Relaxed point defects in SrNb2O4 (Pbcm)

Each is one defect in a periodic cell, named by the atoms that it adds and removes. Nearby atoms may have rearranged, and its site needn't be the most stable one. Unless it was free, the lattice is the bulk crystal's, which may come from another functional.

O in place of one Nb atom (Nb31O65Sr16, charge -5), loosely relaxed in r2SCAN:
112
Lattice="0 0 -11.7577 10.1831 0 -5.8788 0 -12.5365 0" pbc="T T T"
O 7.699 -10.766 -16.166
Nb 9.396 -9.447 -16.194
Sr 9.143 -6.283 -16.227
O 7.646 -8.143 -16.118
O 5.166 -10.854 -14.676
Nb 6.848 -9.487 -14.678
O 5.151 -8.231 -14.685
O 10.127 -4.49 -14.693
O 5.067 -4.366 -14.68
Nb 8.422 -3.139 -14.708
O 10.139 -1.811 -14.734
Sr 9.251 -0.046 -13.281
O 7.713 -10.77 -13.217
Nb 4.21 -9.533 -13.203
Nb 9.38 -9.405 -13.234
O 2.502 -8.508 -13.188
O 7.676 -8.156 -13.215
Sr 6.03 -6.37 -13.192
O 3.744 -6.318 -13.166
O 7.567 -4.406 -13.235
Nb 5.904 -3.065 -13.23
O 7.596 -1.8 -13.231
Sr 4.174 -0.074 -13.22
O 10.125 -4.504 -11.772
O 5.073 -4.369 -11.777
Nb 3.322 -3.087 -11.766
Nb 8.42 -3.146 -11.76
O 5.144 -10.856 -11.749
Nb 6.843 -9.486 -11.748
O 5.159 -8.227 -11.72
O 5.068 -1.777 -11.699
O 10.132 -1.81 -11.741
Sr 4.005 -6.323 -10.661
Sr 1.085 -12.335 -10.505
O 7.707 -10.769 -10.253
Nb 4.253 -9.505 -10.253
Nb 9.37 -9.462 -10.271
O 7.677 -8.134 -10.3
O 7.572 -4.474 -10.295
O 2.468 -4.445 -10.33
Nb 0.789 -3.151 -10.301
Nb 5.892 -3.164 -10.281
O 7.585 -1.856 -10.28
O 2.48 -1.836 -10.274
Sr 6.087 -12.485 -10.231
O 2.648 -8.182 -10.193
Sr 9.206 -6.278 -10.161
O 2.74 -10.849 -10.066
O 10.094 -1.786 -8.854
O 0.049 -10.792 -8.808
O 10.149 -10.815 -8.788
Nb 1.766 -9.428 -8.849
Nb 6.83 -9.4 -8.806
O 0.026 -8.06 -8.845
O 5.124 -8.076 -8.841
O 5.018 -4.487 -8.822
O 10.14 -4.455 -8.782
Nb 3.318 -3.158 -8.832
Nb 8.407 -3.153 -8.815
O 5.026 -1.809 -8.835
O 5.164 -10.776 -8.73
Sr 0.997 -6.37 -7.366
O 2.474 -4.444 -7.356
Nb 0.79 -3.13 -7.358
Nb 5.868 -3.128 -7.353
O 2.463 -1.845 -7.354
O 7.538 -1.828 -7.355
Sr 4.012 -0.027 -7.39
O 2.567 -10.704 -7.313
O 7.639 -10.684 -7.342
Nb 4.271 -9.381 -7.323
Nb 9.361 -9.363 -7.308
O 2.594 -8.092 -7.308
O 7.636 -8.052 -7.344
Sr 5.916 -6.35 -7.3
O 7.547 -4.451 -7.35
Sr 9.119 -0.004 -7.341
O 0.031 -10.792 -5.906
O 5.119 -10.79 -5.914
O 10.056 -10.771 -5.93
Nb 1.735 -9.434 -5.866
Nb 6.821 -9.408 -5.861
O 10.058 -8.031 -5.86
O 5.013 -4.473 -5.875
O 10.134 -4.45 -5.907
Nb 3.319 -3.156 -5.881
Nb 8.405 -3.147 -5.889
O 5.019 -1.797 -5.879
O 10.094 -1.782 -5.859
O 0.029 -8.067 -5.835
O 5.094 -8.09 -5.788
Sr 6.093 -12.489 -4.464
O 2.596 -10.813 -4.476
Sr 0.971 -12.49 -4.373
Nb 4.271 -9.517 -4.389
O 7.558 -4.457 -4.411
O 2.471 -4.436 -4.384
Nb 0.788 -3.169 -4.408
Nb 5.885 -3.154 -4.425
O 2.475 -1.837 -4.44
O 7.583 -1.848 -4.423
O 2.562 -8.223 -4.348
Sr 3.896 -6.317 -3.837
O 5.064 -1.767 -2.996
Nb 1.743 -9.581 -2.882
O 0.074 -8.099 -2.933
Nb 3.319 -3.075 -2.941
O 2.625 -10.963 -1.653
O 2.413 -4.258 -1.483
Nb 0.77 -3.057 -1.474
O 2.448 -1.745 -1.468
Sr 1.383 -6.502 -1.262

O in place of one Nb atom (Nb31O65Sr16, charge -7), loosely relaxed in r2SCAN:
112
Lattice="0 0 -11.7577 10.1831 0 -5.8788 0 -12.5365 0" pbc="T T T"
O 10.132 -1.816 -17.596
O 7.707 -10.802 -16.187
Nb 9.42 -9.469 -16.215
O 7.698 -8.155 -16.198
Sr 9.164 -6.297 -16.222
Nb 6.906 -9.447 -14.729
O 10.124 -4.477 -14.652
Nb 8.42 -3.121 -14.672
O 10.142 -1.792 -14.696
O 5.149 -10.732 -14.644
O 5.058 -4.41 -14.643
O 3.699 -6.928 -13.525
Nb 9.399 -9.374 -13.252
Nb 4.284 -9.05 -13.336
O 7.74 -8.071 -13.264
Sr 3.932 -12.386 -13.22
O 7.707 -10.716 -13.22
Sr 6.035 -6.338 -13.239
O 2.468 -4.408 -13.175
O 7.564 -4.387 -13.197
Nb 5.89 -3.055 -13.2
O 2.475 -1.866 -13.177
O 7.591 -1.78 -13.192
Sr 9.255 -0.006 -13.233
O 2.318 -9.075 -12.83
O 5.037 -10.643 -11.843
Nb 6.837 -9.367 -11.784
O 5.062 -4.416 -11.757
O 10.12 -4.497 -11.749
Nb 3.327 -3.129 -11.727
Nb 8.42 -3.13 -11.723
O 5.027 -1.766 -11.704
O 10.135 -1.809 -11.7
O 5.259 -7.972 -11.605
Sr 1.099 -12.306 -10.475
Sr 6.023 -12.409 -10.346
O 7.648 -10.712 -10.334
Nb 4.252 -9.369 -10.303
Nb 9.358 -9.435 -10.302
O 7.703 -8.08 -10.295
Sr 4.137 -6.236 -10.335
O 7.571 -4.461 -10.259
O 2.481 -4.449 -10.252
Nb 0.797 -3.154 -10.26
Nb 5.893 -3.142 -10.255
O 2.484 -1.837 -10.251
O 2.756 -10.761 -10.211
O 2.652 -8.007 -10.216
O 7.577 -1.827 -10.247
Sr 9.256 -6.283 -10.131
O 9.951 -10.803 -8.894
Nb 1.761 -9.374 -8.905
O 0.036 -8.037 -8.871
O 0.065 -10.786 -8.8
O 5.135 -10.728 -8.804
Nb 6.824 -9.38 -8.832
O 5.134 -8.017 -8.821
O 5.04 -4.465 -8.764
O 10.123 -4.474 -8.762
Nb 3.329 -3.129 -8.787
Nb 8.413 -3.147 -8.781
O 10.127 -1.852 -8.808
O 5.04 -1.775 -8.811
Sr 4.038 -12.525 -7.359
O 2.579 -10.675 -7.394
O 7.624 -10.713 -7.393
Nb 4.267 -9.36 -7.356
O 7.652 -8.058 -7.369
Sr 0.991 -6.361 -7.371
Sr 9.235 -0.011 -7.367
Nb 9.34 -9.408 -7.341
O 2.615 -8.04 -7.321
Sr 6.01 -6.348 -7.254
O 2.484 -4.431 -7.326
O 7.554 -4.433 -7.309
Nb 0.795 -3.114 -7.319
Nb 5.882 -3.098 -7.314
O 2.47 -1.818 -7.309
O 7.572 -1.818 -7.315
O 0.039 -10.765 -5.923
O 5.13 -10.797 -5.935
O 10.045 -10.835 -5.94
Nb 1.757 -9.422 -5.894
Nb 6.834 -9.433 -5.898
O 10.032 -8.04 -5.875
O 5.029 -4.47 -5.851
O 5.101 -8.076 -5.832
O 0.053 -8.038 -5.847
O 10.128 -4.469 -5.848
Nb 3.326 -3.15 -5.848
Nb 8.417 -3.138 -5.847
O 5.021 -1.781 -5.832
O 2.649 -10.841 -4.603
Sr 6.042 -12.453 -4.381
Nb 4.277 -9.481 -4.395
O 2.473 -4.464 -4.379
O 7.557 -4.451 -4.369
Nb 0.794 -3.189 -4.376
Nb 5.879 -3.144 -4.38
O 2.484 -1.882 -4.383
O 7.573 -1.829 -4.382
Sr 1.028 -12.493 -4.277
O 2.544 -8.231 -4.337
Sr 3.971 -6.338 -4.121
O 5.393 -8.072 -3.134
Nb 1.719 -9.782 -2.873
O 0.115 -8.128 -2.911
Nb 3.321 -3.138 -2.895
O 5.016 -1.762 -2.926
O 1.914 -11.704 -2.135
Nb 0.794 -3.148 -1.433
Sr 1.49 -6.812 -1.174

O in place of one Nb atom (Nb31O65Sr16, charge -2, atomic moments summing to 0.8 μB), loosely relaxed in r2SCAN:
112
Lattice="0 0 -11.7577 10.1831 0 -5.8788 0 -12.5365 0" pbc="T T T"
O 7.678 -10.706 -16.161
Nb 9.378 -9.448 -16.158
O 7.704 -8.096 -16.169
Sr 9.27 -6.136 -16.176
O 5.127 -10.739 -14.669
Nb 6.836 -9.375 -14.703
Nb 8.408 -3.132 -14.673
O 9.895 -4.561 -14.481
O 9.72 -1.599 -14.483
Sr 6.088 -6.313 -13.259
Nb 5.897 -3.128 -13.282
O 2.587 -10.696 -13.243
O 7.65 -10.643 -13.237
Nb 4.273 -9.374 -13.227
Nb 9.372 -9.354 -13.229
O 2.593 -8.097 -13.211
O 7.691 -8.063 -13.219
O 7.548 -4.419 -13.229
O 7.506 -1.851 -13.205
Sr 4.029 -0.073 -13.147
Sr 9.026 -0.001 -13.022
O 5.129 -10.748 -11.79
Nb 6.831 -9.392 -11.754
O 5.103 -4.479 -11.827
O 10.142 -4.461 -11.788
Nb 8.422 -3.153 -11.761
Nb 3.437 -3.094 -11.758
O 5.191 -1.83 -11.829
Nb 1.74 -9.443 -11.742
O 0.051 -8.084 -11.727
O 5.119 -8.07 -11.734
O 10.122 -1.804 -11.723
O 2.756 -4.425 -10.456
O 3.074 -1.524 -10.549
Sr 6.03 -12.517 -10.293
O 2.57 -10.755 -10.275
O 7.686 -10.739 -10.3
Nb 4.263 -9.458 -10.284
Nb 9.368 -9.432 -10.284
O 2.588 -8.141 -10.285
O 7.675 -8.114 -10.28
Sr 4.139 -6.236 -10.295
Sr 9.198 -6.226 -10.311
O 7.583 -4.492 -10.3
Nb 5.941 -3.175 -10.312
O 7.603 -1.831 -10.313
Sr 1.015 -0.477 -10.133
O 1.425 -2.776 -9.27
Nb 3.33 -3.034 -8.966
Nb 8.427 -3.139 -8.855
O 5.11 -1.793 -8.851
O 10.139 -1.803 -8.885
O 0.019 -10.738 -8.771
O 5.131 -10.747 -8.787
Nb 1.739 -9.432 -8.818
Nb 6.84 -9.411 -8.817
O 0.051 -8.073 -8.845
O 5.13 -8.076 -8.842
O 5.067 -4.453 -8.821
O 10.146 -4.481 -8.844
Nb 0.718 -3.024 -7.463
O 2.599 -8.082 -7.356
O 7.696 -8.081 -7.354
Sr 6.1 -6.3 -7.364
Sr 1.003 -6.246 -7.377
O 2.47 -4.352 -7.437
O 7.57 -4.412 -7.387
Nb 5.89 -3.098 -7.379
O 7.576 -1.821 -7.381
Sr 4.111 -0.035 -7.357
Sr 9.192 -0.038 -7.353
O 2.596 -10.686 -7.327
O 7.677 -10.687 -7.341
Nb 4.279 -9.367 -7.345
Nb 9.374 -9.375 -7.34
O 2.494 -1.711 -7.302
O 10.049 -4.482 -6.072
O 5.022 -4.478 -5.957
O 10.075 -1.823 -6.006
O 0.045 -10.72 -5.891
O 5.135 -10.736 -5.893
Nb 1.75 -9.388 -5.878
Nb 6.846 -9.389 -5.875
O 0.041 -8.05 -5.853
O 5.13 -8.051 -5.856
Nb 3.309 -3.114 -5.948
Nb 8.45 -3.147 -5.938
O 5.048 -1.79 -5.873
Sr 4.075 -6.215 -4.451
O 2.476 -4.46 -4.469
O 7.588 -4.455 -4.456
Nb 0.807 -3.173 -4.452
Nb 5.892 -3.181 -4.454
O 7.583 -1.879 -4.456
Sr 1.033 -12.505 -4.433
Sr 6.106 -12.511 -4.388
O 2.602 -10.715 -4.41
Nb 4.279 -9.43 -4.406
O 2.588 -8.109 -4.401
O 2.498 -1.859 -4.435
O 0.036 -8.06 -2.959
O 5.113 -8.05 -2.97
O 5.028 -4.5 -2.962
Nb 3.315 -3.146 -2.968
O 5.027 -1.804 -2.998
O 0.04 -10.747 -2.922
Nb 1.744 -9.401 -2.935
Sr 1.003 -6.296 -1.455
O 2.461 -4.388 -1.472
Nb 0.74 -3.111 -1.498
O 2.451 -1.839 -1.496
O 0.027 -10.75 -0.015

O in place of one Nb atom (Nb31O65Sr16, charge -4, atomic moments summing to 0.8 μB), loosely relaxed in r2SCAN:
112
Lattice="0 0 -11.7577 10.1831 0 -5.8788 0 -12.5365 0" pbc="T T T"
O 7.694 -10.752 -16.169
Nb 9.37 -9.447 -16.208
Sr 9.139 -6.26 -16.224
O 7.647 -8.151 -16.123
O 5.165 -10.845 -14.674
Nb 6.846 -9.483 -14.675
O 5.149 -8.231 -14.686
O 10.125 -4.491 -14.691
O 5.066 -4.366 -14.676
Nb 8.42 -3.136 -14.708
O 10.141 -1.808 -14.737
Sr 9.252 -0.054 -13.285
O 7.718 -10.765 -13.221
Nb 4.214 -9.524 -13.211
Nb 9.382 -9.404 -13.239
O 7.678 -8.155 -13.217
Sr 6.032 -6.356 -13.184
O 7.567 -4.403 -13.236
Nb 5.904 -3.062 -13.229
O 7.596 -1.796 -13.229
Sr 4.169 -0.087 -13.222
O 3.744 -6.326 -13.149
O 5.136 -10.849 -11.75
O 10.125 -4.506 -11.774
O 5.073 -4.368 -11.777
Nb 3.322 -3.087 -11.765
Nb 8.42 -3.146 -11.759
Nb 6.846 -9.486 -11.749
O 5.154 -8.233 -11.716
O 5.068 -1.776 -11.698
O 10.131 -1.809 -11.741
Sr 4.008 -6.308 -10.65
Sr 1.08 -12.367 -10.502
O 7.712 -10.77 -10.256
Nb 4.255 -9.507 -10.251
Nb 9.373 -9.463 -10.272
O 7.682 -8.138 -10.301
O 7.572 -4.477 -10.295
O 2.466 -4.447 -10.331
Nb 0.789 -3.154 -10.301
Nb 5.892 -3.167 -10.28
O 7.586 -1.859 -10.278
O 2.48 -1.837 -10.272
Sr 6.092 -12.498 -10.236
O 2.642 -8.182 -10.178
Sr 9.209 -6.269 -10.158
O 2.728 -10.845 -10.057
O 0.038 -8.076 -8.863
O 10.092 -1.786 -8.856
O 0.06 -10.772 -8.835
O 10.158 -10.803 -8.774
Nb 1.794 -9.432 -8.839
Nb 6.835 -9.405 -8.811
O 5.127 -8.088 -8.843
O 5.017 -4.492 -8.821
O 10.141 -4.457 -8.78
Nb 3.319 -3.161 -8.832
Nb 8.407 -3.156 -8.814
O 5.026 -1.81 -8.835
O 5.163 -10.771 -8.737
Sr 0.997 -6.359 -7.367
O 2.474 -4.446 -7.355
Nb 0.79 -3.129 -7.357
Nb 5.868 -3.128 -7.352
O 2.463 -1.845 -7.354
O 7.535 -1.829 -7.355
Sr 4.016 -0.041 -7.388
O 2.575 -10.697 -7.313
O 7.646 -10.677 -7.341
Nb 4.278 -9.384 -7.319
Nb 9.349 -9.36 -7.304
O 2.596 -8.107 -7.313
O 7.639 -8.066 -7.344
Sr 5.921 -6.339 -7.302
O 7.547 -4.453 -7.348
Sr 9.115 -0.023 -7.345
O 0.032 -10.788 -5.91
O 5.122 -10.791 -5.915
O 10.029 -10.784 -5.92
Nb 1.733 -9.436 -5.865
Nb 6.813 -9.409 -5.862
O 10.03 -8.023 -5.856
O 5.013 -4.475 -5.874
O 10.134 -4.453 -5.907
Nb 3.319 -3.157 -5.88
Nb 8.404 -3.147 -5.89
O 5.019 -1.797 -5.878
O 10.093 -1.781 -5.858
O 0.031 -8.074 -5.838
O 5.096 -8.09 -5.793
Sr 6.094 -12.498 -4.46
O 2.6 -10.811 -4.476
Sr 0.969 -12.503 -4.373
Nb 4.276 -9.516 -4.396
O 2.566 -8.227 -4.351
O 7.555 -4.456 -4.41
O 2.47 -4.436 -4.384
Nb 0.787 -3.17 -4.409
Nb 5.883 -3.155 -4.423
O 2.474 -1.836 -4.442
O 7.582 -1.847 -4.425
Sr 3.893 -6.307 -3.831
O 5.064 -1.764 -2.997
Nb 1.759 -9.58 -2.891
O 0.076 -8.112 -2.917
Nb 3.32 -3.072 -2.942
O 2.631 -10.953 -1.66
O 2.415 -4.255 -1.485
Nb 0.769 -3.057 -1.474
O 2.445 -1.744 -1.467
O 2.493 -8.494 -1.449
Sr 1.384 -6.474 -1.251

O in place of one Nb atom (Nb31O65Sr16, charge -6, atomic moments summing to 0.8 μB), loosely relaxed in r2SCAN:
112
Lattice="0 0 -11.7577 10.1831 0 -5.8788 0 -12.5365 0" pbc="T T T"
O 10.133 -1.816 -17.598
O 7.712 -10.796 -16.186
Nb 9.422 -9.461 -16.213
O 7.7 -8.155 -16.192
Sr 9.162 -6.29 -16.218
Nb 6.912 -9.447 -14.725
O 10.123 -4.472 -14.654
Nb 8.421 -3.119 -14.672
O 10.143 -1.795 -14.7
O 5.155 -10.725 -14.636
O 5.059 -4.409 -14.643
O 3.693 -6.942 -13.502
Nb 4.282 -9.047 -13.32
O 7.739 -8.077 -13.261
Sr 3.939 -12.391 -13.228
O 7.711 -10.717 -13.221
Nb 9.401 -9.375 -13.25
Sr 6.042 -6.334 -13.236
O 2.47 -4.406 -13.18
O 7.565 -4.383 -13.201
Nb 5.89 -3.054 -13.2
O 2.477 -1.865 -13.18
O 7.592 -1.781 -13.195
Sr 9.257 -0.009 -13.238
O 2.294 -9.068 -12.881
O 5.033 -10.64 -11.843
Nb 6.845 -9.375 -11.781
O 10.12 -4.496 -11.752
O 5.063 -4.415 -11.76
Nb 3.327 -3.128 -11.729
Nb 8.418 -3.129 -11.724
O 5.026 -1.768 -11.707
O 10.135 -1.812 -11.701
O 5.27 -7.984 -11.616
Sr 1.099 -12.307 -10.494
Sr 6.022 -12.413 -10.351
O 7.651 -10.717 -10.329
Nb 4.253 -9.368 -10.301
Nb 9.356 -9.437 -10.304
O 7.704 -8.085 -10.295
Sr 4.137 -6.238 -10.346
O 7.572 -4.46 -10.261
O 2.481 -4.449 -10.256
Nb 0.797 -3.155 -10.262
Nb 5.892 -3.143 -10.258
O 2.482 -1.837 -10.254
O 2.747 -10.755 -10.206
O 2.653 -8.014 -10.217
O 7.576 -1.828 -10.248
Sr 9.255 -6.281 -10.131
O 9.954 -10.805 -8.896
Nb 1.764 -9.374 -8.905
O 0.037 -8.037 -8.868
O 0.072 -10.783 -8.807
O 5.135 -10.728 -8.802
Nb 6.823 -9.383 -8.835
O 5.136 -8.019 -8.821
O 5.04 -4.464 -8.767
O 10.126 -4.474 -8.761
Nb 3.328 -3.129 -8.79
Nb 8.415 -3.147 -8.785
O 10.127 -1.85 -8.811
O 5.039 -1.776 -8.813
Sr 4.044 -12.528 -7.361
O 2.579 -10.673 -7.389
O 7.622 -10.711 -7.388
Nb 4.268 -9.359 -7.352
O 7.644 -8.063 -7.367
Sr 0.988 -6.359 -7.372
Sr 9.233 -0.014 -7.363
Nb 9.322 -9.398 -7.332
O 2.611 -8.046 -7.319
Sr 6.01 -6.344 -7.254
O 2.484 -4.428 -7.327
O 7.556 -4.431 -7.312
Nb 0.795 -3.113 -7.321
Nb 5.884 -3.097 -7.316
O 2.472 -1.819 -7.31
O 7.574 -1.82 -7.317
O 0.043 -10.766 -5.923
O 5.129 -10.797 -5.93
O 10.037 -10.805 -5.947
Nb 1.756 -9.421 -5.888
Nb 6.829 -9.432 -5.893
O 10.024 -8.047 -5.881
O 5.031 -4.467 -5.851
O 10.129 -4.468 -5.852
O 5.1 -8.074 -5.826
O 0.055 -8.041 -5.844
Nb 3.328 -3.149 -5.848
Nb 8.418 -3.137 -5.85
O 5.024 -1.782 -5.832
O 2.646 -10.829 -4.582
Sr 6.055 -12.456 -4.373
Nb 4.288 -9.48 -4.393
O 2.475 -4.463 -4.38
O 7.562 -4.445 -4.372
Nb 0.794 -3.192 -4.378
Nb 5.882 -3.145 -4.379
O 2.484 -1.881 -4.385
O 7.575 -1.832 -4.384
Sr 1.025 -12.505 -4.285
O 2.546 -8.246 -4.313
Sr 3.967 -6.337 -4.106
O 5.39 -8.079 -3.119
Nb 1.715 -9.801 -2.872
O 0.108 -8.139 -2.903
Nb 3.323 -3.136 -2.897
O 5.019 -1.763 -2.929
O 1.904 -11.705 -2.122
Nb 0.796 -3.146 -1.435
Sr 1.477 -6.785 -1.181
